Relaxed structures: Pbcn FeAl3Si2(001) on I-4 ZnIn2Te4(100)

2 cells of FeAl3Si2(001) on 1 of ZnIn2Te4(100), with [100] along [010]; the film is strained by +3.0% and +2.4% in the plane and −0.8% along its normal. The learned potential PET-MAD placed the film on the substrate, for up to three pairs of terminations. DFT then relaxed up to 6 Å on each side of the interface, with the rest of the substrate held and the rest of the film rigid, and the same atoms of each slab alone.

The interface (36 Al, 12 Fe, 16 In, 24 Si, 32 Te and 8 Zn atoms), relaxed in r2SCAN+rVV10:
128
Lattice="6.1529 0 0 0 12.3832 0 0 0 51.84" pbc="T T F"
Te 4.676 10.902 6.726
Te 1.627 7.568 6.792
In 0.036 9.179 8.296
Zn 2.68 6.663 8.885
In 3.502 11.873 8.94
Te 1.449 4.566 9.874
Te 4.843 1.67 10.004
Te 4.487 7.923 10.235
Te 1.483 10.669 10.331
Zn 0.001 0.03 11.668
In 3.058 3.113 11.663
In 6.142 6.186 11.667
Te 4.524 10.746 12.969
Te 1.766 7.829 13.106
Te 1.31 1.637 13.288
Te 4.705 4.555 13.425
In 3.076 0 14.735
Zn 3.076 6.192 14.735
In 0 9.287 14.735
Te 1.447 4.555 16.046
Te 4.843 1.637 16.183
Te 4.387 7.829 16.364
Te 1.629 10.746 16.501
Zn 0 0 17.812
In 3.076 3.096 17.812
In 0 6.192 17.812
Te 4.524 10.746 19.122
Te 1.766 7.829 19.259
Te 1.31 1.637 19.441
Te 4.705 4.555 19.578
In 3.076 0 20.888
Zn 3.076 6.192 20.888
In 0 9.287 20.888
Te 1.447 4.555 22.199
Te 4.843 1.637 22.336
Te 4.387 7.829 22.517
Te 1.629 10.746 22.654
Zn 0 0 23.965
In 3.076 3.096 23.965
In 0 6.192 23.965
Te 4.524 10.746 25.275
Te 1.766 7.829 25.412
Te 1.31 1.637 25.594
Te 4.705 4.555 25.731
Zn 3.226 6.318 26.998
In 2.933 12.236 27.038
In 6.072 9.219 27.07
Te 4.943 1.405 28.228
Te 1.54 5.109 28.582
Te 4.57 7.63 28.812
Te 1.467 10.669 28.921
In 3.284 3.209 29.544
Zn 5.575 12.04 30.162
In 2.075 7.25 30.671
Te 5.382 4.373 31.02
Te 2.052 1.205 31.125
Al 4.326 11.971 32.346
Al 0.23 8.598 32.375
Al 0.124 2.405 32.547
Al 3.865 5.904 32.522
Al 2.786 1.776 33.749
Al 1.556 4.8 33.822
Al 2.783 8.002 33.809
Al 1.527 11.024 33.803
Si 5.869 6.682 34.016
Si 4.646 9.774 33.952
Si 5.855 0.513 34.108
Si 4.507 3.584 34.195
Fe 0.642 8.806 34.841
Fe 3.741 11.903 34.784
Fe 0.596 2.643 34.88
Fe 3.737 5.721 34.9
Si 1.674 0.526 35.724
Si 1.681 6.702 35.749
Si 2.714 9.808 35.739
Si 2.638 3.622 35.835
Al 5.956 4.834 35.936
Al 4.577 7.908 35.905
Al 5.92 10.943 35.905
Al 4.528 1.69 35.963
Al 0.609 2.533 37.202
Al 3.725 5.649 37.206
Al 0.635 8.713 37.179
Al 3.714 11.795 37.168
Al 1.503 0.28 38.452
Al 2.856 3.363 38.452
Al 1.503 6.471 38.452
Al 2.856 9.555 38.452
Si 4.722 1.48 38.63
Si 5.793 4.584 38.63
Si 4.722 7.672 38.63
Si 5.793 10.776 38.63
Fe 0.639 2.469 39.509
Fe 3.717 5.565 39.506
Fe 0.639 8.66 39.509
Fe 3.717 11.756 39.506
Si 2.716 1.489 40.392
Si 1.649 4.579 40.389
Si 2.716 7.68 40.392
Si 1.649 10.771 40.389
Al 5.934 0.268 40.565
Al 4.577 3.369 40.567
Al 5.934 6.459 40.565
Al 4.577 9.561 40.567
Al 0.637 2.512 41.829
Al 3.714 5.62 41.828
Al 0.637 8.703 41.829
Al 3.714 11.811 41.828
Al 2.885 1.705 43.071
Al 1.473 4.792 43.066
Al 2.885 7.896 43.071
Al 1.473 10.983 43.066
Si 5.765 0.504 43.243
Si 4.741 3.61 43.245
Si 5.765 6.696 43.243
Si 4.741 9.802 43.245
Fe 0.674 2.629 44.132
Fe 3.689 5.724 44.131
Fe 0.674 8.821 44.132
Fe 3.689 11.915 44.131
Si 1.562 0.485 44.872
Si 2.789 3.585 44.88
Si 1.562 6.677 44.872
Si 2.789 9.776 44.88
Al 4.636 1.746 45.136
Al 5.881 4.84 45.138
Al 4.636 7.937 45.136
Al 5.881 11.032 45.138

The strained slab of Pbcn FeAl3Si2(001) alone (36 Al, 12 Fe and 24 Si atoms), relaxed in r2SCAN+rVV10:
72
Lattice="6.1529 0 0 0 12.3832 0 0 0 25.92" pbc="T T F"
Al 0.392 8.862 6.615
Al 4.098 11.92 6.626
Al 0.009 2.901 6.669
Al 4.469 5.317 6.652
Al 1.614 4.884 7.861
Al 2.816 7.977 7.915
Al 1.584 11.078 7.893
Si 5.949 0.575 8.048
Al 2.768 1.754 7.966
Si 5.93 6.765 8.143
Si 4.636 9.804 8.107
Si 4.553 3.542 8.485
Fe 3.744 5.74 9.003
Fe 3.727 11.91 9.038
Fe 0.616 2.635 9.063
Fe 0.625 8.838 9.058
Si 1.657 0.511 9.907
Si 2.587 3.676 9.937
Si 1.691 6.751 9.884
Si 2.679 9.814 9.887
Al 5.934 11.01 10.032
Al 4.633 1.568 10.09
Al 6.015 4.887 10.106
Al 4.577 7.923 10.05
Al 3.733 5.659 11.337
Al 3.719 11.778 11.347
Al 0.606 2.539 11.364
Al 0.621 8.763 11.35
Al 1.505 0.273 12.61
Al 2.858 3.357 12.611
Al 1.505 6.465 12.61
Al 2.858 9.549 12.611
Si 4.724 1.474 12.788
Si 5.795 4.578 12.789
Si 4.724 7.665 12.788
Si 5.795 10.769 12.789
Fe 0.641 2.462 13.667
Fe 3.719 5.558 13.665
Fe 0.641 8.654 13.667
Fe 3.719 11.75 13.665
Si 1.651 4.573 14.547
Si 1.651 10.764 14.547
Si 2.718 1.482 14.55
Si 2.718 7.674 14.55
Al 5.936 0.261 14.724
Al 4.579 3.363 14.726
Al 5.936 6.453 14.724
Al 4.579 9.555 14.726
Al 0.639 2.505 15.988
Al 3.716 5.613 15.986
Al 0.639 8.697 15.988
Al 3.716 11.805 15.986
Al 2.888 1.698 17.23
Al 1.475 4.785 17.225
Al 2.888 7.89 17.23
Al 1.475 10.977 17.225
Si 5.768 0.498 17.402
Si 4.743 3.604 17.403
Si 5.768 6.689 17.402
Si 4.743 9.795 17.403
Fe 0.676 2.623 18.29
Fe 3.691 5.717 18.29
Fe 0.676 8.814 18.29
Fe 3.691 11.909 18.29
Si 1.564 0.479 19.031
Si 2.791 3.578 19.039
Si 1.564 6.67 19.031
Si 2.791 9.77 19.039
Al 4.639 1.739 19.294
Al 5.884 4.834 19.297
Al 4.639 7.931 19.294
Al 5.884 11.025 19.297

The interface (36 Al, 12 Fe, 16 In, 24 Si, 32 Te and 8 Zn atoms), relaxed in r2SCAN+rVV10:
128
Lattice="6.1529 0 0 0 12.3832 0 0 0 53.76" pbc="T T F"
Te 4.676 10.902 6.809
Te 1.627 7.568 6.875
In 0.036 9.179 8.38
Zn 2.68 6.663 8.968
In 3.502 11.873 9.023
Te 1.449 4.566 9.957
Te 4.843 1.67 10.087
Te 4.487 7.923 10.318
Te 1.483 10.669 10.414
In 3.058 3.113 11.746
Zn 0.001 0.03 11.751
In 6.142 6.186 11.75
Te 4.524 10.746 13.052
Te 1.766 7.829 13.189
Te 1.31 1.637 13.371
Te 4.705 4.555 13.508
In 3.076 0 14.818
Zn 3.076 6.192 14.818
In 0 9.287 14.818
Te 1.447 4.555 16.129
Te 4.843 1.637 16.266
Te 4.387 7.829 16.448
Te 1.629 10.746 16.585
Zn 0 0 17.895
In 3.076 3.096 17.895
In 0 6.192 17.895
Te 4.524 10.746 19.205
Te 1.766 7.829 19.342
Te 1.31 1.637 19.524
Te 4.705 4.555 19.661
In 3.076 0 20.971
Zn 3.076 6.192 20.971
In 0 9.287 20.971
Te 1.447 4.555 22.282
Te 4.843 1.637 22.419
Te 4.387 7.829 22.6
Te 1.629 10.746 22.738
Zn 0 0 24.048
In 3.076 3.096 24.048
In 0 6.192 24.048
Te 4.524 10.746 25.358
Te 1.766 7.829 25.495
Te 1.31 1.637 25.677
Te 4.705 4.555 25.814
In 6.07 9.181 27.113
In 2.994 12.278 27.076
Zn 3.106 6.205 27.191
Te 4.646 1.745 28.369
Te 1.333 4.981 28.722
Te 4.396 7.829 28.854
Te 1.561 10.644 28.884
Zn 0.136 0.278 29.623
In 2.876 3.15 30.11
In 0.316 6.924 30.819
Te 1.637 1.078 31.578
Te 4.932 4.387 31.629
Al 0.04 8.803 32.997
Al 6.102 2.441 33.078
Al 4.891 10.905 34.234
Al 3.703 1.47 34.331
Al 4.814 4.769 34.32
Al 3.678 7.666 34.356
Si 1.943 9.665 34.48
Si 1.928 3.46 34.624
Si 0.617 6.455 34.632
Si 0.648 0.217 34.689
Fe 5.89 2.43 35.389
Fe 2.747 5.55 35.428
Fe 5.858 8.595 35.387
Fe 2.776 11.726 35.395
Si 3.836 9.631 36.219
Si 4.846 0.311 36.301
Si 3.845 3.441 36.278
Si 4.829 6.527 36.325
Al 1.952 1.532 36.442
Al 1.91 7.74 36.422
Al 0.575 10.706 36.413
Al 0.531 4.595 36.451
Al 5.873 2.329 37.712
Al 2.738 5.465 37.712
Al 5.856 8.518 37.71
Al 2.749 11.625 37.695
Al 4.989 0.088 38.968
Al 3.636 3.196 38.968
Al 4.989 6.28 38.968
Al 3.636 9.388 38.968
Si 1.773 1.309 39.146
Si 0.702 4.397 39.146
Si 1.773 7.501 39.146
Si 0.702 10.588 39.146
Fe 5.849 2.29 40.022
Fe 2.772 5.385 40.025
Fe 5.849 8.481 40.022
Fe 2.772 11.577 40.025
Si 3.781 1.304 40.904
Si 4.848 4.405 40.907
Si 3.781 7.496 40.904
Si 4.848 10.597 40.907
Al 0.556 0.094 41.083
Al 1.914 3.184 41.081
Al 0.556 6.286 41.083
Al 1.914 9.376 41.081
Al 5.825 2.347 42.323
Al 5.825 8.539 42.323
Al 2.771 5.446 42.364
Al 2.771 11.638 42.364
Al 3.644 1.531 43.642
Al 5.036 4.623 43.598
Al 3.644 7.723 43.642
Al 5.036 10.815 43.598
Si 0.706 0.364 43.803
Si 1.745 3.424 43.773
Si 0.706 6.556 43.803
Si 1.745 9.616 43.773
Fe 5.866 2.463 44.602
Fe 5.866 8.655 44.602
Fe 2.798 5.548 44.678
Fe 2.798 11.74 44.678
Si 4.867 0.251 45.501
Si 3.662 3.472 45.45
Si 4.867 6.442 45.501
Si 3.662 9.664 45.45
Al 1.881 1.53 45.731
Al 0.652 4.67 45.711
Al 1.881 7.721 45.731
Al 0.652 10.861 45.711
Al 5.5 2.334 46.958
Al 5.5 8.526 46.958

The strained slab of Pbcn FeAl3Si2(001) alone (36 Al, 12 Fe and 24 Si atoms), relaxed in r2SCAN+rVV10:
72
Lattice="6.1529 0 0 0 12.3832 0 0 0 26.88" pbc="T T F"
Al 0.103 2.253 6.46
Al 0.103 8.444 6.46
Al 3.625 1.45 7.774
Al 4.858 4.619 7.765
Al 3.625 7.641 7.774
Al 4.857 10.81 7.765
Si 0.63 0.182 7.963
Si 1.893 3.401 7.995
Si 0.63 6.374 7.963
Si 1.893 9.592 7.995
Fe 5.789 2.397 8.822
Fe 2.724 5.491 8.8
Fe 5.789 8.588 8.822
Fe 2.724 11.683 8.8
Si 4.816 0.295 9.689
Si 3.766 3.38 9.704
Si 4.816 6.486 9.689
Si 3.766 9.572 9.704
Al 1.842 1.469 9.839
Al 1.842 7.661 9.838
Al 0.524 4.54 9.858
Al 0.524 10.732 9.858
Al 5.83 2.293 11.128
Al 2.729 5.421 11.116
Al 5.83 8.484 11.128
Al 2.729 11.613 11.116
Al 4.95 0.042 12.385
Al 3.597 3.15 12.385
Al 4.95 6.233 12.385
Al 3.597 9.341 12.385
Si 1.734 1.263 12.564
Si 0.663 4.35 12.563
Si 1.734 7.454 12.564
Si 0.663 10.542 12.563
Fe 5.811 2.243 13.439
Fe 2.733 5.339 13.442
Fe 5.811 8.435 13.439
Fe 2.733 11.53 13.442
Si 3.743 1.258 14.322
Si 4.809 4.359 14.325
Si 3.743 7.449 14.322
Si 4.809 10.55 14.325
Al 0.518 0.048 14.5
Al 1.875 3.138 14.498
Al 0.518 6.24 14.5
Al 1.875 9.329 14.498
Al 5.786 2.301 15.741
Al 5.786 8.492 15.741
Al 2.733 5.4 15.781
Al 2.733 11.591 15.781
Al 4.997 4.577 17.016
Al 4.997 10.768 17.016
Al 3.605 1.485 17.06
Al 3.605 7.676 17.06
Si 0.667 0.318 17.22
Si 1.706 3.377 17.19
Si 0.667 6.509 17.22
Si 1.706 9.569 17.19
Fe 5.827 2.417 18.019
Fe 5.827 8.608 18.019
Fe 2.759 5.502 18.095
Fe 2.759 11.693 18.095
Si 4.828 0.204 18.918
Si 3.623 3.426 18.867
Si 4.828 6.396 18.918
Si 3.623 9.617 18.867
Al 1.843 1.483 19.148
Al 0.613 4.623 19.129
Al 1.843 7.675 19.148
Al 0.613 10.815 19.129
Al 5.462 2.288 20.375
Al 5.462 8.479 20.375

The interface (36 Al, 12 Fe, 16 In, 24 Si, 32 Te and 8 Zn atoms), relaxed in r2SCAN+rVV10:
128
Lattice="6.1529 0 0 0 12.3832 0 0 0 53.76" pbc="T T F"
Te 1.627 7.568 7.439
Te 4.676 10.902 7.373
In 0.036 9.179 8.944
Zn 2.68 6.663 9.532
In 3.502 11.873 9.587
Te 1.449 4.566 10.521
Te 4.843 1.67 10.651
Te 4.487 7.923 10.882
Te 1.483 10.669 10.978
Zn 0.001 0.03 12.315
In 3.058 3.113 12.31
In 6.142 6.186 12.314
Te 4.524 10.746 13.616
Te 1.766 7.829 13.753
Te 1.31 1.637 13.935
Te 4.705 4.555 14.072
In 3.076 0 15.382
Zn 3.076 6.192 15.382
In 0 9.287 15.382
Te 1.447 4.555 16.693
Te 4.843 1.637 16.83
Te 4.387 7.829 17.011
Te 1.629 10.746 17.148
Zn 0 0 18.459
In 3.076 3.096 18.459
In 0 6.192 18.459
Te 4.524 10.746 19.769
Te 1.766 7.829 19.906
Te 1.31 1.637 20.088
Te 4.705 4.555 20.225
In 3.076 0 21.535
Zn 3.076 6.192 21.535
In 0 9.287 21.535
Te 1.447 4.555 22.845
Te 4.843 1.637 22.983
Te 4.387 7.829 23.164
Te 1.629 10.746 23.301
Zn 0 0 24.612
In 3.076 3.096 24.612
In 0 6.192 24.612
Te 4.524 10.746 25.922
Te 1.766 7.829 26.059
Te 1.31 1.637 26.241
Te 4.705 4.555 26.378
In 6.046 9.171 27.644
Zn 3.135 6.214 27.695
In 3.066 12.358 27.668
Te 4.646 1.75 29.169
Te 1.528 4.829 29.235
Te 4.376 7.814 29.382
Te 1.584 10.609 29.372
Zn 0.064 0.123 30.277
In 0.642 7.092 30.973
In 2.96 3.292 31.164
Te 1.987 0.486 32.127
Te 5.757 4.124 32.144
Al 0.037 8.091 33.595
Al 1.058 10.834 33.588
Al 6.119 1.868 33.683
Al 1.402 5.173 33.771
Si 4.413 0.042 33.988
Si 3.111 3.172 33.978
Si 3.046 9.274 33.997
Si 4.264 6.317 34.052
Fe 2.183 1.074 34.706
Fe 5.178 4.13 34.745
Fe 5.174 10.256 34.741
Fe 2.179 7.197 34.812
Si 1.136 3.134 35.568
Si 0.075 6.245 35.645
Si 0.156 12.34 35.617
Si 1.091 9.226 35.673
Al 2.96 11.222 35.714
Al 4.39 1.92 35.803
Al 4.401 8.143 35.84
Al 3.028 5.009 35.861
Al 2.154 1.097 37.039
Al 5.195 10.407 37.049
Al 5.255 4.185 37.063
Al 2.166 7.269 37.084
Al 6.1 0.246 38.305
Al 1.293 3.344 38.312
Al 6.092 6.433 38.322
Al 1.266 9.532 38.31
Si 4.222 2.128 38.499
Si 3.151 5.232 38.498
Si 4.222 8.319 38.499
Si 3.151 11.424 38.498
Fe 2.145 1.147 39.374
Fe 5.221 4.243 39.377
Fe 2.145 7.339 39.374
Fe 5.221 10.435 39.377
Si 0.077 2.133 40.257
Si 1.144 5.223 40.26
Si 0.077 8.324 40.257
Si 1.144 11.415 40.26
Al 4.363 0.253 40.433
Al 3.005 3.342 40.435
Al 4.363 6.444 40.433
Al 3.005 9.534 40.435
Al 2.123 1.087 41.695
Al 5.238 4.192 41.697
Al 2.123 7.278 41.695
Al 5.238 10.383 41.697
Al 6.033 1.894 42.95
Al 1.335 4.987 42.955
Al 6.033 8.086 42.95
Al 1.335 11.179 42.955
Si 3.197 3.066 43.146
Si 4.167 6.167 43.147
Si 3.197 9.257 43.146
Si 4.167 12.358 43.147
Fe 2.133 0.964 44.009
Fe 5.24 4.059 44.01
Fe 2.133 7.155 44.009
Fe 5.24 10.251 44.01
Si 1.229 3.086 44.796
Si 6.141 6.182 44.799
Si 1.229 9.278 44.796
Si 6.141 12.374 44.799
Al 4.298 1.854 45.136
Al 3.08 4.948 45.133
Al 4.298 8.046 45.136
Al 3.08 11.14 45.133
Al 1.731 1.043 46.416
Al 5.654 4.131 46.417
Al 1.731 7.235 46.416
Al 5.654 10.323 46.417

The strained slab of Pbcn FeAl3Si2(001) alone (36 Al, 12 Fe and 24 Si atoms), relaxed in r2SCAN+rVV10:
72
Lattice="6.1529 0 0 0 12.3832 0 0 0 25.92" pbc="T T F"
Al 0.038 1.883 6.598
Al 1.22 4.981 6.597
Al 0.038 8.075 6.598
Al 1.22 11.172 6.597
Si 4.334 0.013 6.877
Si 3.077 3.109 6.877
Si 4.334 6.204 6.877
Si 3.077 9.301 6.877
Fe 2.199 0.981 7.646
Fe 5.213 4.076 7.647
Fe 2.199 7.172 7.646
Fe 5.213 10.268 7.647
Si 1.134 3.092 8.526
Si 0.124 6.187 8.527
Si 1.134 9.284 8.526
Si 0.124 12.378 8.527
Al 4.403 1.907 8.674
Al 3.009 5.004 8.675
Al 4.403 8.098 8.674
Al 3.009 11.195 8.675
Al 2.176 1.081 9.933
Al 5.234 4.173 9.935
Al 2.176 7.272 9.933
Al 5.234 10.365 9.935
Al 6.12 0.224 11.182
Al 1.296 3.325 11.179
Al 6.12 6.416 11.182
Al 1.296 9.517 11.179
Si 4.244 2.117 11.374
Si 3.173 5.221 11.374
Si 4.244 8.308 11.374
Si 3.173 11.413 11.374
Fe 2.167 1.137 12.25
Fe 5.243 4.233 12.253
Fe 2.167 7.328 12.25
Fe 5.243 10.424 12.253
Si 0.099 2.122 13.132
Si 1.166 5.213 13.136
Si 0.099 8.313 13.132
Si 1.166 11.404 13.136
Al 4.385 0.242 13.309
Al 3.027 3.332 13.311
Al 4.385 6.433 13.309
Al 3.027 9.523 13.311
Al 2.145 1.076 14.57
Al 5.26 4.181 14.572
Al 2.145 7.268 14.57
Al 5.26 10.373 14.572
Al 6.055 1.884 15.826
Al 1.357 4.976 15.831
Al 6.055 8.075 15.826
Al 1.357 11.168 15.831
Si 3.219 3.055 16.022
Si 4.189 6.156 16.023
Si 3.219 9.246 16.022
Si 4.189 12.348 16.023
Fe 2.155 0.953 16.884
Fe 5.262 4.048 16.886
Fe 2.155 7.144 16.884
Fe 5.262 10.24 16.886
Si 1.251 3.075 17.672
Si 0.01 6.172 17.675
Si 1.251 9.267 17.672
Si 0.01 12.363 17.675
Al 4.32 1.843 18.012
Al 3.103 4.937 18.009
Al 4.32 8.035 18.012
Al 3.103 11.129 18.009
Al 1.753 1.032 19.292
Al 5.676 4.12 19.292
Al 1.753 7.224 19.292
Al 5.676 10.312 19.292
